Relaxed structures from a DFT study of these cases:
- an O vacancy near the interface of amorphous HfO2 on amorphous InGa3Zn2O8
- an O vacancy with added H near the interface of amorphous HfO2 on amorphous InGa3Zn2O8

They can include metastable forms and reference structures, such as a clean host or a free molecule. Learned potentials proposed many of the starting structures, and made any amorphous part.

A periodic cell (Ga30HHf40In10O159Zn20, charge +1), relaxed in r2SCAN:
260
Lattice="11 0 0 0 11 0 0 0 25.96" pbc="T T T"
O 6.288 8.383 0.01
Ga 0.854 4.851 0.195
O 0.622 1.331 0.363
Ga 1.808 9.35 0.543
O 4.51 5.737 0.726
O 4.271 10.979 0.66
O 0.539 8.039 0.816
O 3.444 8.448 0.915
Zn 4.759 1.882 0.977
O 10.262 5.83 0.953
In 9.732 2.427 1.087
O 7.683 9.957 1.33
Zn 7.273 0.848 1.72
O 1.823 5.499 1.686
O 7.172 5.854 1.706
Zn 7.072 7.96 1.792
In 9.774 9.807 1.83
O 1.027 10.357 1.925
Ga 1.395 1.281 2.117
O 6.209 2.602 2.137
Zn 5.705 4.562 2.073
Ga 4.49 9.755 2.092
O 3.148 2.014 2.17
Ga 0.499 6.765 2.275
O 9.029 7.773 2.332
O 0.582 3.019 2.382
O 9.332 0.851 2.473
O 8.889 3.71 2.545
Ga 8.887 5.595 2.522
In 3.461 6.75 2.465
Zn 2.617 3.827 2.694
O 5.223 8.055 2.869
O 5.762 0.033 2.984
O 1.698 7.841 3.174
O 4.238 4.872 3.371
O 3.33 10.15 3.474
Zn 7.548 2.858 3.611
O 10.578 5.784 3.565
Zn 4.054 0.996 3.683
Ga 1.489 9.652 3.723
Ga 0.155 4.052 3.89
O 10.312 9.618 3.986
O 1.162 0.732 4.056
O 8.155 6.03 4.285
In 10.078 0.774 4.505
In 9.073 7.917 4.49
Ga 6.74 10.605 4.459
O 1.891 4.253 4.565
Ga 5.466 7.829 4.718
O 7.107 8.843 4.691
O 8.018 0.919 4.943
O 3.471 6.86 4.871
O 10.224 2.934 5.022
O 6.613 3.518 5.102
Ga 3.471 5.007 5.161
O 3.688 1.927 5.264
Ga 7.219 5.153 5.555
O 1.633 9.336 5.602
O 5.885 6.386 5.74
O 5.865 0.184 5.977
In 1.919 1.158 5.999
Ga 2.763 8.015 6.09
Zn 5.08 2.84 6.157
O 4.58 8.639 6.352
O 9.743 7.87 6.463
O 10.805 0.287 6.574
Zn 0.017 9.291 6.692
Ga 7.447 1.041 6.759
Ga 10.466 3.341 6.793
O 4.082 4.465 6.839
Ga 4.752 10.321 7.122
O 10.516 5.105 7.23
O 1.097 2.612 7.265
O 7.933 5.152 7.282
Zn 5.642 7.171 7.443
O 3.055 10.988 7.43
O 6.323 2.264 7.57
O 9.108 2.278 7.585
Ga 9.113 6.579 7.617
O 2.047 7.42 7.684
O 8.305 10.704 7.799
Zn 0.943 5.857 8.115
Ga 9.907 0.594 8.219
O 7.4 7.587 8.252
O 5.789 10.338 8.628
In 7.707 3.556 8.67
O 0.426 9.783 8.686
Ga 4.221 4.583 8.754
O 4.54 6.584 8.931
Ga 7.461 9.355 8.878
Ga 2.228 10.274 8.922
Zn 1.832 2.454 8.958
Zn 5.5 1.418 9.159
O 3.794 2.771 9.175
O 10.225 6.857 9.192
Ga 2.845 7.333 9.418
O 2.33 5.367 9.456
O 6.017 4.557 9.555
O 3.492 9.111 9.583
O 2.031 0.703 10.034
Ga 10.753 8.642 10.027
O 9.86 0.94 10.058
O 7.153 2.033 10.092
O 8.974 9.258 10.142
In 6.354 6.549 10.217
O 8.819 4.151 10.492
O 6.45 8.764 10.522
O 0.861 3.002 10.556
O 1.383 7.781 10.618
Ga 9.587 5.842 10.664
Ga 4.881 9.791 10.714
O 4.95 0.618 10.835
Ga 8.251 0.901 11.026
Zn 0.48 0.465 11.118
Ga 1.677 4.553 11.075
In 3.441 1.913 11.229
O 8.182 6.811 11.214
Zn 7.014 3.459 11.552
O 3.423 4.016 11.558
O 0.074 5.342 11.63
Ga 7.999 8.74 11.709
O 5.2 6.59 11.935
O 0.15 9.604 11.862
In 10.146 3.095 11.974
O 7.748 10.626 12.24
O 4.496 9.279 12.428
O 8.214 2.113 12.507
Ga 4.022 5.4 12.529
Ga 1.219 8.074 12.506
H 6.048 4.058 12.66
O 10.932 1.293 12.802
O 2.842 0.928 12.943
O 2.366 6.391 12.886
O 1.339 3.686 13.23
Zn 5.751 8.003 13.225
O 10.703 7.352 13.354
O 7.661 8.203 13.423
Zn 10.371 10.402 13.452
O 9.768 4.196 13.739
Zn 3.505 10.21 13.683
Hf 0.348 5.477 13.809
Hf 7.419 0.783 14.091
Hf 1.532 1.923 14.072
O 2.104 8.646 14.141
O 4.33 5.287 14.359
O 5.715 2.076 14.628
Zn 8.93 7.339 14.573
O 8.949 10.667 14.749
Hf 3.209 7.019 14.842
O 4.962 7.985 15.004
O 0.577 10.882 15.03
Hf 5.707 4.035 15.061
O 8.461 2.12 15.312
O 7.374 4.986 15.295
O 6.109 10.649 15.272
O 1.695 5.66 15.366
O 2.999 2.453 15.477
O 10.1 5.94 15.531
O 3.31 10.591 15.569
O 0.331 2.301 15.693
Hf 9.156 4.06 15.732
Hf 9.955 0.878 16.095
Hf 4.586 1.034 16.093
O 7.927 7.816 16.226
Hf 1.509 9.521 16.204
Hf 6.19 8.902 16.47
O 2.66 7.73 16.667
O 10.963 8.114 16.678
O 5.421 4.014 16.984
Hf 1.808 3.041 17.128
O 10.944 4.161 17.06
Hf 0.661 6.21 17.054
O 10.239 10.412 17.479
O 5.928 1.254 17.592
O 8.41 4.365 17.606
O 5.449 7.23 17.555
Hf 6.856 5.727 17.843
Hf 9.156 8.535 17.752
O 3.494 1.948 17.881
O 9.486 1.864 17.863
O 7.557 9.8 17.854
O 2.19 10.129 17.917
O 2.169 4.875 18.006
O 4.995 9.737 17.987
O 1.033 1.804 18.503
Hf 3.662 8.15 18.485
O 8.211 6.924 18.732
Hf 5.272 2.887 18.794
Hf 10.011 3.695 18.877
O 10.72 5.827 18.883
O 1.638 7.583 19.027
Hf 10.059 0.455 19.244
Hf 6.404 10.983 19.222
Hf 2.666 0.563 19.322
O 6.037 4.846 19.387
O 10.122 8.5 19.553
O 3.813 6.51 19.69
O 6.912 2.149 19.778
Hf 1.755 5.677 19.919
O 4.628 0.979 19.978
O 3.248 9.483 20.123
O 8.357 10.845 20.128
O 8.79 4.571 20.201
O 0.764 10.848 20.176
O 0.682 3.944 20.283
O 9.838 2.129 20.439
O 4.204 3.474 20.43
Hf 9.454 6.531 20.457
Hf 0.951 8.828 20.552
O 6.14 9.787 20.938
O 2.349 1.678 21.118
Hf 4.718 5.357 21.188
Hf 7.617 3.277 21.299
O 0.391 6.824 21.275
O 8.063 7.72 21.336
Hf 0.533 2.341 21.527
O 2.631 5.598 21.74
Hf 8.1 9.663 21.823
Hf 4.366 9.077 21.879
O 10.274 9.511 21.942
Hf 4.202 2.043 22.007
O 6.624 4.92 21.962
O 5.293 7.207 22.018
O 2.28 8.454 22.164
O 9.122 5.7 22.437
O 6.223 2.158 22.494
O 4.212 10.995 22.52
O 8.701 2.828 22.944
O 4.231 3.997 22.901
Hf 7.23 6.69 22.942
O 0.46 3.513 23.121
Hf 1.619 6.774 23.085
O 0.421 0.958 23.216
O 7.203 8.719 23.502
O 8.666 10.782 23.507
Hf 10.664 10.175 23.761
Hf 9.631 4.412 23.892
O 3.156 1.736 24.019
O 0.302 8.212 23.963
O 4.278 8.944 24.02
Hf 7.098 2.198 24.406
O 3.099 6.373 24.4
O 0.304 5.802 24.519
O 5.791 5.972 24.459
Hf 3.909 10.881 24.559
O 6.057 0.317 24.685
Hf 1.253 2.2 24.656
O 8.489 6.537 24.709
Hf 4.132 4.488 24.796
O 1.906 10.291 24.942
O 8.01 3.925 25.07
Hf 7.486 9.968 25.163
O 5.411 3.001 25.398
Hf 10.18 7.366 25.403
Hf 4.63 7.464 25.355
O 10.66 3.501 25.523
O 2.318 3.835 25.473
O 9.594 9.418 25.521
Zn 7.186 5.488 25.807
O 8.197 1.271 25.888

A periodic cell (Ga30HHf40In10O159Zn20, net moment 1 μB), relaxed in r2SCAN:
260
Lattice="11 0 0 0 11 0 0 0 25.96" pbc="T T T"
O 6.32 8.39 0.005
Ga 0.877 4.84 0.212
O 0.638 1.319 0.349
Ga 1.832 9.342 0.547
O 4.282 10.987 0.647
O 4.52 5.738 0.725
O 0.621 7.981 0.767
O 10.281 5.818 0.945
O 3.475 8.461 0.907
Zn 4.777 1.885 0.996
In 9.728 2.445 1.081
O 7.702 9.964 1.335
Zn 7.289 0.861 1.729
O 1.846 5.497 1.694
O 7.192 5.879 1.709
Zn 7.102 7.977 1.8
In 9.792 9.837 1.838
O 1.031 10.35 1.912
Ga 1.402 1.293 2.11
O 6.235 2.618 2.132
Zn 5.744 4.573 2.119
Ga 4.511 9.774 2.089
O 3.159 2.024 2.163
Ga 0.517 6.774 2.271
O 9.086 7.792 2.306
O 0.589 3.035 2.355
O 9.342 0.876 2.466
O 8.89 3.723 2.54
Ga 8.909 5.602 2.526
In 3.472 6.768 2.476
Zn 2.658 3.834 2.703
O 5.241 8.078 2.85
O 5.767 0.058 2.975
O 1.706 7.866 3.154
O 4.257 4.904 3.376
O 3.341 10.164 3.462
Zn 7.58 2.837 3.637
O 10.601 5.792 3.558
Zn 4.05 1.006 3.698
Ga 1.501 9.673 3.73
Ga 0.187 4.066 3.874
O 1.186 0.763 4.038
O 10.325 9.658 3.987
O 8.179 6.073 4.265
In 10.1 0.815 4.508
In 9.086 7.959 4.479
Ga 6.759 10.658 4.456
O 1.918 4.254 4.557
Ga 5.468 7.898 4.702
O 7.124 8.892 4.661
O 8.025 0.998 4.919
O 3.458 6.893 4.869
O 10.24 2.982 5.02
O 6.599 3.582 5.065
Ga 3.479 5.048 5.169
O 3.705 1.968 5.26
Ga 7.219 5.206 5.524
O 1.633 9.342 5.596
O 5.893 6.445 5.704
O 5.898 0.224 5.981
In 1.921 1.244 6.011
Ga 2.758 8.03 6.116
Zn 5.082 2.906 6.151
O 4.579 8.694 6.33
O 9.744 7.924 6.451
O 10.835 0.361 6.555
Zn 0.012 9.354 6.668
Ga 7.479 1.1 6.761
Ga 10.473 3.411 6.79
O 4.101 4.533 6.848
Ga 4.748 10.379 7.108
O 1.102 2.7 7.287
O 7.93 5.22 7.254
O 10.54 5.162 7.289
O 3.05 0.034 7.41
Zn 5.66 7.244 7.399
O 6.333 2.33 7.546
O 9.132 2.325 7.578
Ga 9.142 6.623 7.601
O 2.051 7.443 7.713
O 8.344 10.776 7.807
Ga 9.967 0.644 8.246
O 7.403 7.66 8.247
Zn 0.947 5.89 8.267
In 7.72 3.613 8.618
O 5.785 10.407 8.618
O 0.378 9.871 8.661
Ga 4.226 4.668 8.776
O 4.577 6.646 8.893
Ga 7.459 9.44 8.862
Ga 2.2 10.348 8.902
Zn 1.767 2.673 9.008
Zn 5.48 1.501 9.14
O 3.792 2.866 9.134
O 10.212 6.923 9.198
Ga 2.867 7.401 9.443
O 6.056 4.601 9.649
O 2.393 5.479 9.604
O 3.475 9.188 9.581
O 1.951 0.783 9.988
O 7.194 2.029 10.022
Ga 10.72 8.714 9.998
O 9.931 1.069 10.11
In 6.383 6.669 10.143
O 8.952 9.354 10.141
O 8.862 4.167 10.442
O 6.44 8.851 10.515
O 1.343 7.88 10.587
Ga 9.575 5.884 10.655
Ga 4.875 9.897 10.682
O 4.888 0.72 10.803
O 1.179 3.162 10.768
Ga 8.285 0.938 11.009
In 3.341 2.021 11.147
Zn 0.521 0.485 11.214
O 8.181 6.87 11.21
Zn 7.145 3.505 11.398
Ga 1.887 4.841 11.413
O 3.59 4.035 11.701
O -0.001 5.341 11.653
Ga 7.977 8.804 11.705
In 10.27 3.126 11.944
O 5.21 6.64 11.883
O 0.089 9.645 11.866
O 7.748 10.685 12.233
O 4.494 9.367 12.401
O 8.19 2.161 12.495
Ga 4.88 5.004 12.483
Ga 1.138 8.082 12.475
H 6.185 4.013 12.659
O 2.108 6.363 12.779
O 2.852 1.038 12.909
O 0.012 1.35 12.924
Zn 5.701 8.063 13.178
O 1.296 3.792 13.33
O 10.601 7.444 13.4
O 7.603 8.262 13.412
Zn 10.295 10.419 13.45
Zn 3.402 10.275 13.583
O 9.646 4.208 13.682
Hf 0.196 5.525 13.816
O 2.13 8.636 14.046
Hf 7.402 0.847 14.063
Hf 1.692 2.069 14.118
O 4.3 5.219 14.245
Zn 8.989 7.558 14.546
Hf 3.151 6.909 14.636
O 8.835 10.681 14.746
O 5.676 1.926 14.814
O 4.929 7.861 14.954
O 0.306 10.533 15.106
O 6.945 4.678 15.214
O 6.137 10.486 15.223
O 8.528 2.114 15.3
O 1.618 5.712 15.298
Hf 5.133 3.775 15.361
O 3.055 10.811 15.425
O 3.118 2.877 15.505
O 9.983 5.891 15.546
Hf 8.784 4.139 15.565
O 0.641 1.936 15.833
Hf 9.951 0.817 16.093
Hf 1.538 9.409 16.143
O 8 7.792 16.203
Hf 4.729 0.551 16.275
Hf 6.198 8.722 16.36
O 2.701 7.663 16.562
O 10.938 8.058 16.751
O 10.957 4.032 16.986
Hf 0.577 6.114 17.004
Hf 1.839 2.973 17.204
O 5.269 4.072 17.275
O 4.77 9.789 17.483
O 8.341 4.381 17.55
O 5.471 7.216 17.622
O 9.995 10.387 17.553
O 6.037 1.205 17.692
Hf 9.107 8.495 17.814
O 3.506 1.791 17.875
O 9.521 1.85 17.869
O 2.128 10.062 17.896
O 2.138 4.857 17.973
Hf 6.774 5.638 18.021
O 7.372 9.62 17.975
Hf 3.629 8.095 18.406
O 1.043 1.729 18.63
Hf 9.995 3.673 18.8
O 10.697 5.784 18.849
O 8.158 6.875 18.786
Hf 5.255 2.774 18.902
O 1.667 7.557 19.037
Hf 6.561 0.008 19.331
Hf 2.692 0.464 19.338
Hf 10.164 0.486 19.253
O 6.098 4.724 19.596
O 10.11 8.404 19.592
O 3.827 6.419 19.651
O 6.965 2.101 19.856
Hf 1.78 5.652 19.891
O 4.676 0.928 20.001
O 3.443 9.438 20.024
O 0.697 3.931 20.238
O 8.779 4.532 20.153
O 0.819 10.741 20.193
O 8.459 10.82 20.154
O 9.857 2.128 20.463
O 4.149 3.427 20.468
Hf 9.457 6.466 20.46
Hf 0.906 8.75 20.56
O 6.218 9.782 20.979
O 2.366 1.607 21.131
Hf 4.708 5.319 21.238
Hf 7.633 3.303 21.337
O 0.396 6.758 21.28
O 8.103 7.682 21.37
Hf 0.571 2.364 21.505
O 2.636 5.568 21.734
Hf 4.411 9.049 21.857
Hf 8.173 9.625 21.86
O 5.317 7.184 22.003
O 10.316 9.468 21.968
Hf 4.195 2.014 22.054
O 6.614 4.894 22.07
O 2.322 8.418 22.096
O 9.119 5.617 22.409
O 6.217 2.151 22.509
O 4.223 10.959 22.515
O 4.223 3.983 22.933
O 8.69 2.82 22.984
Hf 7.256 6.664 22.96
O 0.47 3.511 23.112
Hf 1.649 6.751 23.085
O 0.442 0.955 23.209
O 7.259 8.699 23.526
O 8.723 10.762 23.519
Hf 10.724 10.166 23.782
Hf 9.637 4.406 23.924
O 3.171 1.705 24.018
O 0.344 8.192 23.955
O 4.3 8.916 24.008
Hf 7.099 2.19 24.418
O 3.133 6.369 24.389
O 0.332 5.784 24.514
O 5.822 5.974 24.481
Hf 1.265 2.194 24.649
Hf 3.927 10.847 24.557
O 6.072 0.295 24.666
O 8.546 6.464 24.689
Hf 4.151 4.492 24.832
O 1.912 10.266 24.926
O 8.044 3.886 25.138
Hf 7.523 9.981 25.174
O 5.421 2.991 25.398
Hf 10.217 7.356 25.404
Hf 4.662 7.465 25.372
O 10.69 3.489 25.522
O 2.338 3.824 25.476
O 9.64 9.403 25.53
Zn 7.211 5.467 25.823
O 8.205 1.231 25.873

A periodic cell (Ga30HHf40In10O159Zn20, charge +1), relaxed in r2SCAN:
260
Lattice="11 0 0 0 11 0 0 0 25.96" pbc="T T T"
O 6.317 8.384 0.015
Ga 0.865 4.842 0.216
O 0.626 1.321 0.36
Ga 1.827 9.346 0.556
O 4.517 5.745 0.727
O 4.301 10.988 0.66
O 0.615 7.986 0.772
O 3.474 8.466 0.916
Zn 4.772 1.892 1
O 10.272 5.827 0.952
In 9.716 2.447 1.092
O 7.693 9.965 1.346
Zn 7.277 0.862 1.745
O 1.843 5.506 1.692
O 7.196 5.886 1.726
Zn 7.104 7.984 1.81
In 9.78 9.845 1.854
O 1.016 10.352 1.922
Ga 1.394 1.3 2.116
Zn 5.749 4.577 2.129
Ga 4.52 9.78 2.103
O 3.153 2.028 2.168
O 6.227 2.619 2.15
Ga 0.513 6.778 2.273
O 9.085 7.801 2.337
O 0.584 3.041 2.363
O 9.331 0.882 2.488
In 3.471 6.781 2.468
O 8.887 3.727 2.555
Ga 8.905 5.607 2.556
Zn 2.652 3.845 2.69
O 5.25 8.087 2.857
O 5.778 0.064 3.015
O 1.701 7.869 3.168
O 4.255 4.918 3.366
O 3.334 10.178 3.457
O 10.603 5.794 3.562
Zn 4.056 1.016 3.698
Zn 7.574 2.859 3.654
Ga 1.496 9.681 3.729
Ga 0.19 4.071 3.883
O 1.176 0.772 4.045
O 10.314 9.674 4.01
O 8.196 6.07 4.312
In 10.099 0.826 4.532
O 1.924 4.276 4.547
In 9.091 7.964 4.504
Ga 6.774 10.68 4.501
Ga 5.491 7.888 4.704
O 7.136 8.909 4.679
O 3.5 6.92 4.862
O 8.04 1.022 4.961
O 10.251 2.987 5.034
O 6.587 3.618 5.062
Ga 3.485 5.067 5.148
O 3.708 1.966 5.267
Ga 7.254 5.201 5.601
O 1.637 9.376 5.596
O 5.938 6.464 5.741
O 5.93 0.262 6.022
In 1.923 1.236 6.006
Ga 2.788 8.075 6.089
Zn 5.092 2.905 6.155
O 4.601 8.735 6.303
O 9.777 7.929 6.466
O 10.853 0.387 6.598
Zn 0.02 9.384 6.694
Ga 7.512 1.145 6.82
Ga 10.486 3.426 6.802
O 4.09 4.546 6.815
Ga 4.778 10.4 7.121
O 10.621 5.187 7.238
O 1.127 2.711 7.27
O 8.014 5.167 7.313
O 3.078 0.049 7.405
Zn 5.716 7.334 7.398
O 6.349 2.382 7.549
O 9.164 2.366 7.625
Ga 9.19 6.603 7.599
O 2.09 7.496 7.692
O 8.405 10.773 7.789
Zn 1.024 5.92 8.201
Ga 9.97 0.708 8.306
O 7.455 7.674 8.257
O 5.806 10.355 8.633
Ga 4.305 4.715 8.71
O 0.441 9.865 8.671
In 7.714 3.574 8.81
Zn 1.919 2.665 8.928
O 4.617 6.75 8.862
Ga 7.53 9.462 8.87
Ga 2.238 10.385 8.905
O 3.88 2.909 9.132
Zn 5.55 1.528 9.169
O 10.272 6.885 9.188
Ga 2.927 7.456 9.409
O 6.057 4.699 9.504
O 2.49 5.519 9.527
O 3.493 9.238 9.625
O 7.382 1.74 9.802
O 1.991 0.828 9.967
Ga 10.799 8.696 9.991
In 6.413 6.697 10.121
O 9.032 9.283 10.105
O 10.045 1.121 10.181
O 6.54 8.899 10.549
O 8.949 4.112 10.57
Ga 9.653 5.862 10.639
O 1.401 7.83 10.584
O 1.381 3.234 10.697
Ga 4.946 9.934 10.662
O 4.925 0.758 10.809
Ga 8.335 1.005 11.104
In 3.393 2.074 11.156
O 8.221 6.79 11.211
Zn 0.638 0.393 11.252
Ga 2.019 4.955 11.306
O 0.114 5.319 11.593
Ga 8.087 8.757 11.698
In 10.577 3.09 11.782
O 3.631 4.072 11.757
O 5.195 6.71 11.841
O 0.128 9.598 11.852
O 8.191 10.614 12.328
Zn 7.854 3.972 12.378
H 6.234 4.116 12.406
O 4.623 9.461 12.415
Ga 4.946 5.067 12.473
Ga 1.149 8.073 12.478
O 7.857 2.057 12.603
O 2.736 0.968 12.799
O 2.128 6.33 12.779
O 10.931 1.315 12.884
Zn 5.737 8.087 13.176
O 1.148 3.633 13.411
O 10.613 7.386 13.355
O 7.646 8.205 13.393
Zn 10.091 10.438 13.366
O 9.473 4.253 13.461
Zn 3.414 10.272 13.545
Hf 0.214 5.463 13.756
O 2.161 8.628 14.023
Hf 7.352 0.804 14.165
Hf 1.652 1.889 14.179
O 4.332 5.225 14.235
Hf 3.157 6.895 14.64
Zn 9.015 7.525 14.563
O 5.618 1.865 14.875
O 4.939 7.831 14.942
O 8.737 10.605 14.922
O 6.94 4.5 15.004
O 0.263 10.538 14.99
O 6.037 10.427 15.217
O 8.541 2.089 15.301
O 1.602 5.695 15.264
O 2.961 10.907 15.35
Hf 5.079 3.732 15.352
O 3.058 2.868 15.476
O 9.979 5.812 15.453
Hf 8.755 4.101 15.554
O 0.62 1.863 15.907
Hf 9.918 0.762 16.124
Hf 1.481 9.421 16.098
O 7.978 7.722 16.22
Hf 4.666 0.503 16.305
Hf 6.189 8.693 16.361
O 2.662 7.681 16.538
O 10.893 8.032 16.685
O 10.916 4.011 16.966
Hf 0.544 6.085 16.965
Hf 1.809 2.966 17.205
O 5.297 4.079 17.247
O 8.278 4.413 17.477
O 4.728 9.754 17.467
O 5.436 7.206 17.625
O 10.047 10.36 17.586
O 6 1.189 17.692
Hf 9.09 8.491 17.813
O 2.104 10.101 17.834
O 3.477 1.796 17.867
O 9.475 1.834 17.889
O 2.098 4.867 17.951
O 7.365 9.628 17.956
Hf 6.746 5.665 18.069
Hf 3.585 8.095 18.396
O 1.01 1.762 18.666
Hf 9.98 3.665 18.802
O 10.658 5.786 18.815
O 8.126 6.899 18.812
Hf 5.236 2.776 18.897
O 1.63 7.572 19.025
Hf 6.545 0.015 19.338
Hf 2.661 0.466 19.34
Hf 10.14 0.49 19.279
O 6.045 4.729 19.606
O 3.786 6.421 19.647
O 10.086 8.393 19.59
O 6.939 2.107 19.858
Hf 1.75 5.667 19.879
O 4.652 0.925 19.994
O 3.405 9.444 20.009
O 8.718 4.531 20.094
O 0.648 3.952 20.233
O 0.805 10.734 20.184
O 8.437 10.821 20.165
O 9.83 2.14 20.487
O 4.123 3.418 20.465
Hf 9.437 6.455 20.454
Hf 0.877 8.748 20.568
O 6.198 9.774 20.973
O 2.345 1.608 21.136
Hf 4.675 5.312 21.243
O 0.372 6.755 21.274
Hf 7.627 3.3 21.353
O 8.104 7.674 21.387
Hf 0.558 2.381 21.512
O 2.603 5.556 21.726
Hf 4.386 9.046 21.852
Hf 8.15 9.618 21.87
O 5.296 7.179 21.999
O 10.298 9.474 21.967
Hf 4.18 2.011 22.055
O 6.588 4.886 22.068
O 2.307 8.408 22.09
O 9.09 5.566 22.38
O 6.205 2.153 22.512
O 4.206 10.956 22.516
O 4.202 3.983 22.935
O 8.672 2.811 23.007
Hf 7.236 6.651 22.957
O 0.463 3.515 23.122
Hf 1.636 6.743 23.087
O 0.427 0.958 23.213
O 7.241 8.691 23.532
O 8.709 10.755 23.528
Hf 10.707 10.169 23.784
Hf 9.619 4.408 23.937
O 3.163 1.704 24.025
O 0.334 8.195 23.954
O 4.29 8.917 24.006
Hf 7.089 2.19 24.429
O 3.124 6.369 24.386
O 0.321 5.785 24.517
O 5.817 5.974 24.486
Hf 3.925 10.848 24.562
O 6.067 0.294 24.666
Hf 1.256 2.192 24.656
O 8.551 6.449 24.67
Hf 4.138 4.493 24.836
O 1.912 10.274 24.942
O 8.028 3.889 25.154
Hf 7.511 9.976 25.181
O 5.408 2.993 25.407
Hf 10.211 7.359 25.407
Hf 4.657 7.467 25.37
O 10.678 3.488 25.53
O 2.328 3.825 25.485
O 9.629 9.402 25.542
Zn 7.209 5.481 25.834
O 8.191 1.236 25.892
